Relaxed structures: Si0.59375Ge0.40625/Ge0.9375Sn0.0625 on Ge(001)

Each layer is strained to the substrate's lattice, and an alloy is one quasirandom cell.

A superlattice of the two layers (Ge64Si30Sn2), relaxed in r2SCAN:
96
Lattice="7.9903 0 0 0 7.9903 0 0 0 33.5014" pbc="T T T"
Ge 0.001 4.006 0.695
Si 3.996 4.001 0.677
Ge 4 7.984 0.702
Ge 7.987 7.98 0.71
Si 2.03 3.997 2.031
Si 5.963 4.022 2.022
Si 1.998 7.989 2.066
Si 5.994 7.964 2.071
Si 2.005 2.007 3.37
Ge 5.985 2.014 3.393
Si 1.987 5.984 3.354
Si 6.005 5.977 3.378
Si 0.038 2.031 4.715
Si 3.957 2.003 4.738
Si 0.014 5.956 4.686
Ge 3.983 5.987 4.733
Ge 0.017 7.981 6.033
Si 3.98 0.029 6.061
Si 0.042 4.002 6.054
Si 3.957 3.965 6.081
Ge 5.967 0.005 7.414
Si 1.996 3.993 7.437
Ge 5.998 3.989 7.383
Ge 2.026 0 7.468
Si 1.977 2.032 8.802
Ge 6.018 2.008 8.824
Si 2.032 5.956 8.794
Ge 5.958 5.98 8.815
Si 0.035 2.004 10.16
Ge 3.963 2.035 10.191
Ge 0.037 5.986 10.152
Si 3.958 5.954 10.183
Ge 0.022 0.027 11.543
Ge 0.015 3.968 11.556
Si 3.982 4.025 11.572
Ge 3.975 7.958 11.551
Si 1.994 0.003 12.941
Si 2.019 3.993 12.928
Si 5.974 4.017 12.882
Si 5.998 7.969 12.881
Ge 5.983 1.995 14.235
Si 1.969 5.992 14.236
Si 6.022 5.996 14.207
Si 2.006 1.999 14.261
Si 0.017 1.998 15.581
Si 3.976 1.992 15.599
Ge 4.004 5.999 15.558
Si 7.983 5.993 15.563
Ge 7.981 3.999 16.935
Ge 0 7.987 16.945
Ge 3.994 0.016 16.975
Ge 4.004 3.979 16.955
Ge 1.995 4.002 18.344
Ge 5.997 0.002 18.39
Ge 5.995 3.994 18.387
Ge 1.993 7.984 18.39
Ge 1.998 2.024 19.77
Ge 5.99 1.999 19.813
Ge 1.995 5.966 19.79
Ge 5.991 5.992 19.819
Ge 0.019 2.017 21.193
Ge 3.974 2.016 21.224
Ge 0.015 5.972 21.23
Ge 3.976 5.973 21.232
Ge 0.079 0.023 22.58
Ge 3.905 0.001 22.613
Ge 0 3.969 22.667
Ge 3.993 3.992 22.699
Ge 1.974 0.022 24.098
Sn 6.004 0.018 24.117
Ge 1.978 3.978 24.113
Ge 6.011 3.968 24.123
Ge 1.913 5.997 25.492
Ge 1.993 2.001 25.581
Ge 6.087 5.898 25.582
Ge 5.988 2.082 25.673
Ge 0.027 5.975 27.043
Sn 3.976 5.979 27.047
Ge 0.017 2.016 27.052
Ge 3.971 2.023 27.063
Ge 0.002 0.003 28.469
Ge 3.996 0.09 28.543
Ge 0.029 3.994 28.498
Ge 3.969 3.914 28.585
Ge 1.986 0.022 29.935
Ge 6.007 0.021 29.932
Ge 6.013 3.978 29.929
Ge 1.978 3.975 29.978
Ge 2.001 6.002 31.35
Ge 5.99 5.992 31.339
Ge 1.979 1.99 31.398
Ge 6.013 2.001 31.375
Ge 4.003 2.018 32.795
Ge 7.984 1.993 32.81
Ge 0 5.999 32.762
Ge 3.996 5.972 32.78
